Relaxed point defects in GaAlO3 (C2/m)

Each is one defect in a periodic cell, named by the atoms that it adds and removes. Nearby atoms may have rearranged, and its site needn't be the most stable one. Unless it was free, the lattice is the bulk crystal's, which may come from another functional.

One interstitial Ga atom (Al20Ga21O60, charge +2, atomic moments summing to 0.8 μB), loosely relaxed in r2SCAN:
101
Lattice="4.5989 -7.3859 5.5426 4.5989 7.3859 5.5426 -2.8069 0 11.0978" pbc="T T T"
Ga 0.74 -0.002 1.713
O 1.229 0.061 3.495
Al 0.816 -1.475 4.596
Al 0.713 1.492 4.67
O 2.66 -4.367 5.186
O 2.611 4.421 5.234
O 2.595 -1.45 5.251
O 2.47 1.486 5.413
O 0.58 -0.013 5.93
Al 2.442 -2.943 6.567
Al 2.385 0 6.666
Al 2.388 2.966 6.67
O 4.358 -5.884 6.912
O 4.255 -2.965 6.944
O 4.23 0.007 6.873
O 4.234 2.975 6.868
O 4.267 5.936 6.935
Ga 5.264 -1.464 7.227
Ga -0.789 -0.023 7.198
Ga 5.252 1.492 7.202
Ga 5.285 4.438 7.227
Ga 5.361 -4.391 7.253
O 2.099 -4.497 7.643
O 2.079 -1.498 7.709
O 2.092 4.48 7.695
O 2.074 1.485 7.781
O 5.85 -4.471 9.036
O 5.772 -1.478 8.985
O -0.354 -0.01 8.964
O 5.762 1.492 8.953
O 5.758 4.45 8.994
Ga 2.52 -4.404 9.432
Ga 2.552 -1.475 9.477
Ga 2.544 4.444 9.463
Ga 2.553 1.481 9.558
O 3.569 -5.876 9.765
O 3.597 -2.962 9.752
O 3.599 -0.006 9.799
O 3.588 2.977 9.787
O 3.611 5.916 9.757
Al -0.679 -1.5 10.028
Al -0.674 1.494 10.04
Al 5.408 -2.943 10.129
Al 5.436 0.013 10.061
Al 5.411 2.968 10.094
O 1.161 -4.431 10.722
O 1.127 -1.502 10.704
O 1.105 1.495 10.738
O 1.141 4.477 10.707
O 7.27 -0.006 10.76
O 5.258 -1.466 11.428
O -0.85 -0.002 11.392
O 5.389 1.493 11.352
O 5.239 4.418 11.443
O 5.189 -4.394 11.472
Al 7.266 1.571 11.913
Al 0.887 -0.067 11.976
Al 0.943 3.042 11.967
Al 0.987 -2.943 12.07
Al 7.084 -1.505 12.057
O 2.815 -5.901 12.393
O 2.8 -2.891 12.394
O 2.635 0.023 12.386
O 2.734 2.935 12.38
O 2.812 5.861 12.39
Ga 3.809 -4.391 12.728
Ga 3.818 -1.392 12.71
Ga 3.857 4.354 12.698
Ga 5.054 0.767 13
O 0.658 -4.414 13.167
O 0.547 -1.481 13.175
O 6.788 0.079 13.235
O 0.652 1.504 13.199
O 0.589 4.442 13.169
Ga 2.621 1.499 13.516
O 4.242 -4.396 14.5
O 4.2 -1.422 14.541
O 4.237 1.508 14.542
O 4.234 4.379 14.495
Ga 1.132 -4.386 14.928
Ga 1.037 -1.433 14.946
Ga 1.06 4.411 14.94
Ga 7.188 0.001 15.09
Ga 0.658 1.504 15.06
O 2.055 2.826 15.142
O 2.036 0.156 15.15
O 2.117 -5.889 15.277
O 2.104 -2.881 15.284
O 2.114 5.864 15.274
Al 3.912 -2.924 15.596
Al 3.89 -0.023 15.739
Al 3.934 3.002 15.701
O 5.752 0.022 16.267
O 3.772 -4.393 16.937
O 3.758 4.41 16.948
O 3.761 -1.438 16.977
O 3.771 1.484 16.957
Al 5.593 -1.469 17.629
Al 5.602 1.491 17.626
O 5.269 0.007 18.719
Ga 5.735 -0.009 20.486

One interstitial Al atom (Al21Ga20O60, charge +3), loosely relaxed in r2SCAN:
101
Lattice="4.5989 -7.3859 5.5426 4.5989 7.3859 5.5426 -2.8069 0 11.0978" pbc="T T T"
Ga 0.737 0.006 1.667
O 1.328 0.133 3.457
Ga 2.989 1.469 3.754
Al 0.79 -1.473 4.58
Al 0.601 1.483 4.737
O 2.64 -4.397 5.188
O 2.584 -1.46 5.222
O 2.582 4.424 5.221
O 2.447 1.482 5.427
O 0.554 -0.025 5.901
Al 2.405 -2.95 6.508
Al 2.377 -0.007 6.632
Al 2.377 2.971 6.632
O 4.279 -5.905 6.939
O 4.21 -0.029 6.859
O 4.21 2.992 6.862
O 4.205 -3.016 6.952
O 4.205 5.978 6.953
Ga 5.208 1.481 7.134
Ga 5.337 -4.429 7.212
Ga 5.234 -1.505 7.203
Ga -0.783 -0.026 7.222
Ga 5.234 4.467 7.203
O 1.866 -4.558 7.63
O 2.046 -1.52 7.672
O 2.045 4.484 7.673
O 2.049 1.482 7.752
O 5.744 1.48 8.878
O 5.925 -4.56 9.001
O 5.747 -1.523 8.958
O -0.331 -0.011 8.988
O 5.749 4.484 8.958
Ga 2.454 -4.43 9.419
Ga 2.56 -1.506 9.427
Ga 2.561 4.467 9.428
Ga 2.586 1.481 9.495
O 3.512 -5.905 9.692
O 3.588 -3.017 9.678
O 3.59 5.979 9.678
O 3.584 -0.03 9.771
O 3.585 2.991 9.77
Al 5.418 -0.009 9.998
Al 5.418 2.97 9.997
Al 5.388 -2.95 10.122
Al -0.635 -1.484 10.081
Al -0.627 1.483 10.08
O 1.152 -4.431 10.749
O 1.206 -1.476 10.733
O 7.239 -0.026 10.73
O 1.205 4.441 10.731
O 1.203 1.483 10.751
O 5.348 1.481 11.203
O 5.153 -4.395 11.444
O 5.21 -1.46 11.409
O -0.762 0.01 11.441
O 5.211 4.425 11.409
Al 7.188 1.48 11.899
Al 1.076 -0.037 11.975
Al 1.075 3.004 11.976
Al 1.026 -2.936 12.107
Al 7.004 -1.473 12.051
O 2.842 -5.903 12.391
O 2.845 -2.887 12.393
O 2.845 5.853 12.394
O 2.965 0.194 12.574
O 2.966 2.775 12.574
Ga 3.817 -4.394 12.765
Ga 3.885 -1.416 12.75
Ga 3.888 4.385 12.751
Ga 4.79 1.482 12.873
O 0.721 -4.408 13.201
O 0.728 -1.421 13.18
O 6.469 0.13 13.172
O 0.805 1.484 13.152
O 0.725 4.388 13.179
Al 2.495 1.486 13.872
O 4.268 -4.409 14.53
O 4.261 -1.423 14.552
O 4.189 1.481 14.581
O 4.269 4.39 14.552
Ga 1.17 -4.397 14.967
Ga 1.106 -1.42 14.981
Ga 7.055 0.004 14.962
Ga 1.103 4.38 14.982
O 2.022 0.191 15.159
O 2.036 2.78 15.161
O 2.147 -5.905 15.34
O 2.144 -2.891 15.339
O 2.144 5.852 15.337
Al 3.963 -2.936 15.624
Al 3.915 -0.037 15.756
Al 3.914 3.005 15.756
O 5.752 0.008 16.291
O 3.837 -4.432 16.983
O 3.783 -1.477 16.998
O 3.787 1.482 16.98
O 3.784 4.443 17
Al 5.625 -1.484 17.65
Al 5.615 1.483 17.651
O 5.32 -0.011 18.743
Ga 5.77 -0.027 20.509

O in place of one Ga atom (Al20Ga19O61, charge +1), loosely relaxed in r2SCAN:
100
Lattice="4.5989 -7.3859 5.5426 4.5989 7.3859 5.5426 -2.8069 0 11.0978" pbc="T T T"
O 0.568 0.15 1.918
O 1.008 0.127 3.269
Al 0.75 -1.587 4.611
Al 0.731 1.584 4.62
O 2.604 -4.484 5.231
O 2.567 -1.467 5.153
O 2.556 1.456 5.162
O 2.571 4.439 5.215
O 0.616 -0.014 5.786
Al 2.44 -0.009 6.511
Al 2.462 -3.004 6.553
Al 2.428 2.977 6.558
O 4.248 -0.002 6.849
O 4.144 5.87 6.841
O 4.288 -3.022 6.869
O 4.243 2.995 6.882
O 4.379 -6.074 7.161
Ga 5.427 -4.432 7.232
Ga 5.278 -1.486 7.18
Ga -0.723 -0.004 7.152
Ga 5.27 1.498 7.176
Ga 5.304 4.503 7.188
O 2.111 -1.501 7.617
O 2.089 1.468 7.625
O 2.168 -4.499 7.654
O 2.035 4.433 7.671
O -0.235 -0.005 8.913
O 5.722 -4.402 9.013
O 5.715 -1.471 8.963
O 5.709 1.476 8.96
O 5.72 4.427 8.978
Ga 2.502 -1.476 9.417
Ga 2.515 1.48 9.416
Ga 2.508 4.432 9.442
Ga 2.5 -4.428 9.462
O 3.547 -2.952 9.743
O 3.546 -0.001 9.726
O 3.554 2.961 9.742
O 3.579 5.914 9.719
O 3.548 -5.905 9.784
Al 5.356 -2.914 10.092
Al -0.617 -1.473 10.088
Al 5.356 0.003 10.056
Al -0.607 1.456 10.081
Al 5.367 2.929 10.071
O 1.199 -1.506 10.744
O 1.208 1.507 10.742
O 1.174 -4.442 10.765
O 7.165 0.023 10.769
O 1.181 4.44 10.756
O -0.681 0.003 11.285
O 5.205 -4.411 11.448
O 5.189 -1.463 11.419
O 5.173 1.47 11.418
O 5.233 4.39 11.446
Al 1.011 -2.955 12.092
Al 6.956 -1.47 12.105
Al 0.982 -0.001 12.087
Al 6.921 1.425 12.078
Al 1.037 2.953 12.079
O 2.839 -5.908 12.426
O 2.827 -2.957 12.428
O 2.807 -0.002 12.423
O 2.836 2.958 12.429
O 2.851 5.896 12.383
Ga 3.85 -1.472 12.74
Ga 3.842 1.466 12.746
Ga 3.865 -4.425 12.76
Ga 3.876 4.423 12.758
O 0.675 -4.434 13.218
O 0.655 -1.478 13.203
O 6.661 0.004 13.223
O 0.655 1.486 13.203
O 0.66 4.421 13.21
O 4.317 -4.436 14.526
O 4.314 -1.473 14.515
O 4.32 1.477 14.517
O 4.348 4.42 14.519
Ga 1.124 -4.44 14.989
Ga 1.135 -1.48 14.966
Ga 7.102 0.003 15.004
Ga 1.122 1.48 14.975
Ga 1.104 4.429 14.993
O 2.156 -2.958 15.306
O 2.156 0.003 15.296
O 2.152 2.955 15.309
O 2.168 5.893 15.274
O 2.151 -5.91 15.377
Al 3.978 -2.95 15.629
Al 3.972 0.001 15.637
Al 3.971 2.953 15.642
O 5.776 -0.004 16.31
O 3.831 -4.441 16.962
O 3.811 -1.479 16.973
O 3.809 1.473 16.976
O 3.813 4.434 16.968
Al 5.611 -1.478 17.653
Al 5.608 1.471 17.657
O 5.293 -0.004 18.779
Ga 5.728 -0.008 20.575

O in place of one Ga atom (Al20Ga19O61, charge -1), loosely relaxed in r2SCAN:
100
Lattice="4.5989 -7.3859 5.5426 4.5989 7.3859 5.5426 -2.8069 0 11.0978" pbc="T T T"
O 0.885 0.463 2.008
O 1.009 0.127 3.376
Al 0.735 -1.544 4.526
Al 0.739 1.561 4.595
O 2.564 -1.455 5.138
O 2.584 -4.457 5.206
O 2.576 1.47 5.182
O 2.538 4.39 5.178
O 0.615 -0.011 5.804
Al 2.432 -2.997 6.532
Al 2.429 -0.008 6.505
Al 2.423 2.965 6.543
O 4.241 -0.008 6.849
O 4.093 5.88 6.834
O 4.25 -3.015 6.861
O 4.23 2.982 6.874
O 4.152 -5.933 7.042
Ga 5.222 4.581 7.146
Ga 5.321 -4.529 7.195
Ga 5.258 -1.51 7.171
Ga -0.708 -0.007 7.167
Ga 5.256 1.506 7.171
O 2.099 -1.498 7.612
O 2.076 1.46 7.628
O 2.041 -4.46 7.651
O 1.958 4.391 7.668
O 5.699 -1.482 8.948
O -0.215 -0.009 8.917
O 5.699 1.473 8.949
O 5.71 4.431 8.944
O 5.696 -4.423 8.982
Ga 2.488 -4.441 9.435
Ga 2.504 -1.489 9.41
Ga 2.516 1.475 9.414
Ga 2.488 4.419 9.421
O 3.543 -2.971 9.726
O 3.549 -0.01 9.715
O 3.554 2.959 9.726
O 3.536 5.895 9.742
O 3.527 -5.914 9.775
Al 5.371 2.946 10.046
Al 5.358 -2.944 10.062
Al -0.605 -1.454 10.126
Al 5.363 -0.005 10.052
Al -0.595 1.429 10.121
O 1.229 -1.53 10.749
O 7.137 0.013 10.741
O 1.235 1.524 10.75
O 1.18 -4.45 10.77
O 1.181 4.435 10.765
O -0.658 -0.004 11.307
O 5.193 -4.444 11.432
O 5.194 -1.49 11.398
O 5.183 1.476 11.402
O 5.222 4.424 11.408
Al 1.022 -2.958 12.099
Al 6.993 -1.5 12.102
Al 0.995 -0.003 12.086
Al 6.953 1.405 12.101
Al 1.047 2.954 12.098
O 2.85 -5.913 12.431
O 2.85 -2.966 12.44
O 2.841 -0.01 12.421
O 2.865 2.966 12.43
O 2.862 5.897 12.4
Ga 3.886 -1.481 12.741
Ga 3.87 1.469 12.746
Ga 3.883 -4.436 12.774
Ga 3.906 4.432 12.758
O 0.705 -4.44 13.223
O 0.702 -1.482 13.209
O 6.531 -0.023 13.221
O 0.733 1.484 13.213
O 0.7 4.424 13.224
O 4.315 -4.45 14.547
O 4.3 -1.487 14.533
O 4.308 1.48 14.531
O 4.355 4.429 14.529
Ga 1.129 -4.448 15
Ga 1.144 -1.483 14.972
Ga 7.105 -0.012 14.959
Ga 1.133 1.483 14.99
Ga 1.111 4.432 15.017
O 2.159 -2.963 15.325
O 2.164 0 15.32
O 2.164 2.957 15.323
O 2.189 5.886 15.262
O 2.167 -5.909 15.36
Al 3.982 -0.003 15.649
Al 3.98 -2.969 15.656
Al 3.978 2.965 15.658
O 5.782 -0.007 16.311
O 3.833 -4.439 16.99
O 3.819 -1.482 16.991
O 3.818 1.466 16.99
O 3.823 4.424 16.981
Al 5.628 -1.478 17.67
Al 5.623 1.462 17.667
O 5.318 -0.006 18.8
Ga 5.746 -0.016 20.617

O in place of one Ga atom (Al20Ga19O61, charge -3), loosely relaxed in r2SCAN:
100
Lattice="4.5989 -7.3859 5.5426 4.5989 7.3859 5.5426 -2.8069 0 11.0978" pbc="T T T"
O 0.91 0.559 3.044
O 1.875 -0.409 3.573
Al 0.754 1.596 4.518
Al 0.844 -1.548 4.55
O 2.526 -4.422 5.163
O 2.577 1.528 5.216
O 2.544 4.439 5.183
O 2.671 -1.602 5.326
O 0.634 -0.005 5.799
Al 2.422 -0.016 6.515
Al 2.427 2.987 6.528
Al 2.457 -3.002 6.552
O 4.067 -5.882 6.76
O 4.121 5.938 6.832
O 4.255 -3.057 6.925
O 4.236 -0.004 6.862
O 4.235 3.013 6.88
Ga -0.699 -0.018 7.137
Ga 5.269 -4.7 7.215
Ga 5.233 -1.547 7.153
Ga 5.243 1.517 7.16
Ga 5.232 4.63 7.167
O 2.077 1.479 7.63
O 1.941 -4.411 7.661
O 2.058 -1.482 7.655
O 1.989 4.427 7.663
O 5.673 -1.447 8.936
O -0.227 -0.013 8.891
O 5.676 1.484 8.938
O 5.722 4.394 8.946
O 5.726 -4.317 8.974
Ga 2.459 -4.392 9.415
Ga 2.502 -1.457 9.42
Ga 2.5 1.509 9.41
Ga 2.517 4.481 9.418
O 3.531 -2.939 9.735
O 3.534 0.025 9.721
O 3.539 2.987 9.726
O 3.612 5.939 9.716
O 3.504 -5.832 9.798
Al 5.349 0.014 10.042
Al 5.358 2.956 10.043
Al 5.352 -2.905 10.055
Al -0.622 -1.442 10.121
Al -0.621 1.414 10.128
O 1.207 -1.557 10.715
O 7.102 -0.001 10.703
O 1.217 1.531 10.73
O 1.178 4.45 10.738
O 1.15 -4.451 10.753
O -0.682 -0.017 11.289
O 5.202 -4.423 11.427
O 5.175 -1.475 11.399
O 5.169 1.484 11.391
O 5.2 4.43 11.411
Al 1.028 -2.996 12.069
Al 7.013 -1.449 12.087
Al 0.942 -0.025 12.086
Al 6.975 1.47 12.074
Al 1.022 2.951 12.076
O 2.852 -5.929 12.401
O 2.864 -3.007 12.389
O 2.822 -0.011 12.387
O 2.85 2.961 12.407
O 2.858 5.893 12.37
Ga 3.843 -1.497 12.726
Ga 3.855 1.461 12.73
Ga 3.896 4.424 12.747
Ga 3.893 -4.463 12.761
O 0.809 -1.549 13.146
O 0.708 -4.463 13.21
O 6.519 0.01 13.204
O 0.728 1.485 13.182
O 0.71 4.429 13.199
O 4.308 -4.45 14.536
O 4.27 -1.498 14.514
O 4.264 1.473 14.52
O 4.29 4.419 14.527
Ga 7.185 0.036 14.907
Ga 1.11 -4.441 15.013
Ga 1.027 -1.467 14.951
Ga 1.057 1.439 14.968
Ga 1.096 4.419 14.998
O 2.179 -5.908 15.241
O 2.169 5.882 15.247
O 2.127 -2.945 15.305
O 2.127 -0.019 15.305
O 2.117 2.925 15.309
Al 3.942 -2.98 15.649
Al 3.959 -0.017 15.625
Al 3.932 2.956 15.65
O 5.791 -0.01 16.268
O 3.818 -4.443 16.985
O 3.81 -1.481 16.976
O 3.806 1.454 16.978
O 3.804 4.412 16.977
Al 5.624 -1.475 17.644
Al 5.623 1.446 17.652
O 5.317 -0.017 18.781
Ga 5.737 -0.009 20.626

O in place of one Ga atom (Al20Ga19O61, charge -2, atomic moments summing to 0.9 μB), loosely relaxed in r2SCAN:
100
Lattice="4.5989 -7.3859 5.5426 4.5989 7.3859 5.5426 -2.8069 0 11.0978" pbc="T T T"
O 1.239 -0.667 3.049
O 1.206 0.666 3.036
Al 0.733 -1.619 4.57
Al 0.73 1.617 4.568
O 2.532 -4.414 5.173
O 2.584 -1.496 5.175
O 2.58 1.486 5.169
O 2.531 4.409 5.172
O 0.619 -0.003 5.73
Al 2.433 -2.99 6.531
Al 2.429 -0.001 6.479
Al 2.432 2.99 6.532
O 4.094 -5.905 6.81
O 4.235 0 6.843
O 4.095 5.905 6.802
O 4.234 -3.008 6.87
O 4.233 3.007 6.869
Ga -0.684 -0.003 7.138
Ga 5.231 -4.625 7.171
Ga 5.242 -1.519 7.162
Ga 5.241 1.519 7.162
Ga 5.231 4.626 7.172
O 2.067 -1.471 7.604
O 2.067 1.47 7.603
O 1.959 -4.413 7.657
O 1.961 4.413 7.658
O 5.682 -1.461 8.937
O -0.196 -0.002 8.887
O 5.681 1.459 8.937
O 5.675 -4.348 8.96
O 5.677 4.345 8.959
Ga 2.472 -4.426 9.413
Ga 2.488 -1.479 9.393
Ga 2.487 1.477 9.393
Ga 2.475 4.426 9.414
O 3.525 -5.897 9.746
O 3.525 -2.955 9.727
O 3.532 -0.001 9.703
O 3.525 2.954 9.727
O 3.529 5.898 9.74
Al 5.345 -2.913 10.045
Al 5.349 -0.001 10.046
Al 5.345 2.911 10.046
Al -0.603 -1.421 10.144
Al -0.603 1.415 10.144
O 1.235 -1.541 10.747
O 7.109 0 10.714
O 1.236 1.538 10.747
O 1.18 -4.449 10.769
O 1.181 4.445 10.768
O -0.665 -0.003 11.302
O 5.197 -4.433 11.427
O 5.179 -1.486 11.392
O 5.179 1.485 11.392
O 5.196 4.429 11.427
Al 1.036 -2.968 12.093
Al 6.991 -1.46 12.09
Al 0.971 -0.003 12.082
Al 6.99 1.46 12.09
Al 1.035 2.962 12.094
O 2.865 -5.915 12.399
O 2.865 -2.98 12.428
O 2.843 -0.002 12.405
O 2.864 2.974 12.43
O 2.866 5.908 12.395
Ga 3.874 -1.48 12.743
Ga 3.874 1.475 12.744
Ga 3.895 -4.446 12.784
Ga 3.894 4.439 12.785
O 0.714 -4.444 13.225
O 0.778 -1.5 13.204
O 6.511 0 13.206
O 0.772 1.494 13.204
O 0.714 4.439 13.225
O 4.286 -1.49 14.537
O 4.287 1.485 14.536
O 4.333 -4.449 14.552
O 4.332 4.443 14.552
Ga 7.113 0.001 14.929
Ga 1.109 -4.452 15.022
Ga 1.138 -1.495 14.985
Ga 1.137 1.49 14.984
Ga 1.108 4.447 15.022
O 2.191 -5.903 15.264
O 2.162 -2.975 15.326
O 2.156 -0.002 15.321
O 2.161 2.97 15.326
O 2.192 5.898 15.258
Al 3.981 -0.002 15.65
Al 3.974 -2.982 15.671
Al 3.974 2.976 15.672
O 5.787 -0.002 16.3
O 3.824 -4.436 17.004
O 3.815 -1.475 16.993
O 3.815 1.471 16.994
O 3.824 4.433 17.003
Al 5.63 -1.466 17.669
Al 5.629 1.461 17.67
O 5.319 -0.003 18.8
Ga 5.746 -0.002 20.642

O in place of one Al atom (Al19Ga20O61, charge +1, atomic moments summing to 1.8 μB), loosely relaxed in r2SCAN:
100
Lattice="4.5989 -7.3859 5.5426 4.5989 7.3859 5.5426 -2.8069 0 11.0978" pbc="T T T"
Ga 0.698 -0.008 1.632
O 1.158 0.011 3.414
Al 0.78 -1.46 4.541
Al 0.774 1.476 4.529
O 2.584 -4.435 5.205
O 2.565 -1.468 5.242
O 2.568 1.477 5.224
O 2.571 4.441 5.204
O 0.613 0.008 5.874
Al 2.41 -2.953 6.566
Al 2.4 -0.007 6.581
Al 2.402 2.961 6.56
O 4.238 -5.909 6.881
O 4.225 -2.954 6.892
O 4.234 0.004 6.859
O 4.226 2.945 6.862
O 4.23 5.906 6.885
Ga 5.273 -4.428 7.184
Ga 5.271 -1.476 7.192
Ga -0.716 0.023 7.195
Ga 5.277 1.478 7.206
Ga 5.265 4.426 7.182
O 2.048 -4.441 7.662
O 2.067 -1.48 7.685
O 2.072 1.481 7.659
O 2.056 4.438 7.657
O 5.767 -4.445 8.955
O 5.72 -1.481 8.97
O -0.252 -0.002 8.965
O 5.722 1.472 8.975
O 5.742 4.443 8.961
Ga 2.51 -4.434 9.439
Ga 2.535 1.491 9.434
Ga 2.535 4.439 9.426
Ga 2.496 -1.488 9.477
O 3.564 -5.906 9.738
O 3.569 -2.969 9.75
O 3.597 2.975 9.719
O 3.572 5.919 9.741
O 3.544 -0.005 9.781
Al 5.378 -2.966 10.069
Al -0.601 -1.462 10.12
Al 5.373 -0.005 10.077
Al -0.581 1.462 10.11
Al 5.394 2.961 10.077
O 1.175 1.748 10.608
O 1.165 -4.487 10.739
O 1.143 -1.695 10.696
O 7.179 -0.006 10.748
O 1.178 4.501 10.717
O -0.907 -0.001 11.33
O 5.203 -4.424 11.414
O 5.185 -1.453 11.433
O 5.216 1.474 11.421
O 5.223 4.438 11.417
Al 1.076 3.021 11.941
Al 0.987 -3 12.031
Al 7.014 -1.469 12.094
Al 7.032 1.47 12.089
O 2.83 -5.902 12.404
O 2.792 -2.924 12.438
O 2.819 0.103 12.395
O 2.863 3.002 12.379
O 2.834 5.942 12.406
O 1.3 0.203 12.618
Ga 3.85 -4.415 12.71
Ga 3.868 -1.487 12.741
Ga 3.888 4.49 12.72
Ga 3.951 1.595 12.757
O 0.668 -4.467 13.199
O 6.661 0.004 13.205
O 0.903 1.422 13.223
O 0.705 4.403 13.177
O 0.406 -1.776 13.348
O 4.238 -4.402 14.497
O 4.284 -1.464 14.506
O 4.282 1.471 14.528
O 4.278 4.415 14.502
Ga 1.113 -4.456 14.98
Ga 7.118 0.003 14.982
Ga 1.089 4.43 14.972
Ga 1.081 -1.528 15.053
Ga 1.164 1.444 15.16
O 2.17 -5.92 15.296
O 2.142 -2.978 15.343
O 2.153 -0.062 15.253
O 2.14 2.951 15.277
O 2.158 5.891 15.285
Al 3.956 -2.947 15.631
Al 3.975 -0.013 15.643
Al 3.957 2.954 15.642
O 5.772 0.001 16.29
O 3.823 -4.427 17
O 3.801 -1.477 16.973
O 3.78 1.451 16.961
O 3.765 4.372 16.955
Al 5.615 -1.464 17.629
Al 5.609 1.456 17.624
O 5.266 -0.008 18.753
Ga 5.717 -0.009 20.534

O in place of one Al atom (Al19Ga20O61, charge -1), loosely relaxed in r2SCAN:
100
Lattice="4.5989 -7.3859 5.5426 4.5989 7.3859 5.5426 -2.8069 0 11.0978" pbc="T T T"
Ga 0.758 0.022 1.606
O 1.141 -0.007 3.419
Al 0.777 -1.466 4.533
Al 0.784 1.477 4.536
O 2.582 -4.435 5.2
O 2.572 -1.475 5.233
O 2.568 1.474 5.231
O 2.587 4.435 5.205
O 0.614 -0.004 5.878
Al 2.42 -2.953 6.573
Al 2.409 0.017 6.578
Al 2.416 2.955 6.555
O 4.251 -5.897 6.902
O 4.247 -2.961 6.877
O 4.241 -0.004 6.874
O 4.232 2.964 6.895
O 4.247 5.928 6.898
Ga 5.333 -4.439 7.204
Ga 5.282 -1.484 7.206
Ga -0.72 -0.021 7.194
Ga 5.271 1.483 7.184
Ga 5.273 4.444 7.182
O 2.078 -4.432 7.661
O 2.094 -1.472 7.663
O 2.093 1.487 7.676
O 2.075 4.447 7.661
O -0.228 -0.005 8.941
O 5.662 -4.407 9.003
O 5.725 -1.463 8.979
O 5.731 1.491 8.964
O 5.766 4.454 8.959
Ga 2.543 -4.418 9.434
Ga 2.508 4.43 9.447
Ga 2.499 -1.458 9.461
Ga 2.489 1.502 9.479
O 3.572 -2.937 9.75
O 3.586 2.977 9.743
O 3.564 5.907 9.744
O 3.563 -5.912 9.756
O 3.56 0.021 9.753
Al 5.376 -2.947 10.09
Al -0.598 -1.446 10.118
Al 5.381 0.015 10.076
Al -0.587 1.438 10.129
Al 5.388 2.972 10.074
O 1.158 -1.724 10.633
O 1.173 -4.496 10.714
O 7.189 0.011 10.748
O 1.156 1.699 10.678
O 1.165 4.49 10.735
O -0.928 -0.014 11.292
O 5.215 -4.429 11.44
O 5.23 -1.472 11.423
O 5.202 1.465 11.431
O 5.211 4.429 11.425
Al 1.059 -2.998 11.945
Al 7.048 -1.468 12.087
Al 7.04 1.478 12.096
Al 0.966 2.937 12.062
O 2.867 -0.107 12.327
O 2.83 -5.941 12.392
O 2.85 -2.993 12.389
O 2.795 2.926 12.429
O 2.833 5.903 12.387
Ga 3.87 -4.48 12.735
Ga 3.936 -1.574 12.746
Ga 3.843 1.464 12.724
Ga 3.845 4.41 12.724
O 1.283 -0.205 12.815
O 0.698 -4.404 13.171
O 6.672 0.003 13.204
O 0.652 4.48 13.177
O 0.839 -1.505 13.26
O 0.347 1.796 13.327
O 4.278 -4.414 14.493
O 4.272 -1.474 14.525
O 4.275 1.455 14.497
O 4.249 4.398 14.495
Ga 1.041 1.511 14.949
Ga 1.107 -4.441 14.963
Ga 7.123 0.001 14.981
Ga 1.104 4.417 14.95
O 2.158 -5.898 15.248
Ga 1.166 -1.459 15.153
O 2.143 -2.96 15.297
O 2.134 0.055 15.306
O 2.13 2.946 15.332
O 2.153 5.881 15.258
Al 3.965 -2.974 15.628
Al 3.958 0.012 15.64
Al 3.942 2.952 15.611
O 5.766 0.001 16.279
O 3.763 -4.367 16.926
O 3.781 -1.447 16.96
O 3.804 1.477 16.971
O 3.808 4.406 16.991
Al 5.607 -1.463 17.62
Al 5.611 1.469 17.628
O 5.269 0.008 18.747
Ga 5.744 -0.01 20.536

O in place of one Al atom (Al19Ga20O61, charge -3), loosely relaxed in r2SCAN:
100
Lattice="4.5989 -7.3859 5.5426 4.5989 7.3859 5.5426 -2.8069 0 11.0978" pbc="T T T"
Ga 0.91 0.001 1.641
O 1.145 0 3.472
Al 0.805 -1.488 4.577
Al 0.804 1.489 4.577
O 2.616 -4.44 5.215
O 2.599 -1.492 5.208
O 2.599 1.493 5.209
O 2.617 4.441 5.215
O 0.638 0.001 5.899
Al 2.473 0.001 6.528
Al 2.49 -2.955 6.552
Al 2.49 2.957 6.552
O 4.348 -5.922 6.925
O 4.313 -3.024 6.909
O 4.313 3.025 6.909
O 4.348 5.923 6.925
O 4.26 0.001 6.968
Ga 5.277 -1.505 7.192
Ga -0.72 0.001 7.166
Ga 5.277 1.506 7.192
Ga 5.492 -4.499 7.271
Ga 5.491 4.5 7.271
O 2.143 -4.45 7.674
O 2.154 -1.482 7.665
O 2.154 1.484 7.665
O 2.144 4.451 7.675
O -0.226 0 8.905
O 5.731 -1.472 8.988
O 5.731 1.472 8.988
O 5.589 -4.375 9.09
O 5.588 4.375 9.09
Ga 2.556 -4.413 9.462
Ga 2.481 -1.466 9.478
Ga 2.481 1.467 9.479
Ga 2.557 4.414 9.462
O 3.569 -5.917 9.797
O 3.558 -2.923 9.831
O 3.565 0 9.786
O 3.558 2.923 9.831
O 3.569 5.918 9.797
Al 5.377 -2.926 10.136
Al -0.612 -1.457 10.087
Al 5.402 0 10.082
Al -0.612 1.458 10.087
Al 5.377 2.926 10.136
O 1.125 -1.704 10.646
O 1.125 1.705 10.647
O 1.164 -4.501 10.706
O 1.164 4.503 10.706
O 7.234 0.001 10.755
O -0.945 0.001 11.21
O 5.264 -1.472 11.446
O 5.264 1.473 11.446
O 5.224 -4.403 11.497
O 5.225 4.405 11.496
Al 0.924 -2.939 12.019
Al 0.924 2.941 12.019
Al 7.146 -1.477 12.105
Al 7.146 1.478 12.105
O 2.979 0.001 12.316
O 2.82 -5.924 12.378
O 2.757 -2.922 12.442
O 2.757 2.924 12.442
O 2.82 5.926 12.378
Ga 3.812 -4.423 12.708
Ga 3.919 -1.534 12.725
Ga 3.919 1.535 12.725
Ga 3.812 4.424 12.707
O 1.689 -0.003 13.033
O 0.639 -4.496 13.153
O 6.739 0.001 13.204
O 0.639 4.498 13.153
O 0.062 -1.937 13.297
O 0.063 1.938 13.296
O 4.263 -4.385 14.452
O 4.257 -1.444 14.506
O 4.257 1.445 14.506
O 4.263 4.385 14.451
Ga 1.044 -1.409 14.754
Ga 1.043 1.41 14.754
Ga 1.1 -4.381 14.932
Ga 1.1 4.382 14.932
Ga 7.129 0 14.993
O 2.144 -5.865 15.206
O 2.101 -2.874 15.209
O 2.1 2.875 15.209
O 2.144 5.866 15.206
O 2.035 0.001 15.493
Al 3.915 -2.94 15.589
Al 3.876 0.001 15.648
Al 3.914 2.941 15.589
O 5.751 0.001 16.264
O 3.739 -4.325 16.838
O 3.738 4.326 16.838
O 3.785 -1.452 16.953
O 3.785 1.453 16.953
Al 5.594 -1.459 17.593
Al 5.594 1.461 17.593
O 5.263 0.001 18.729
Ga 5.761 0.001 20.512
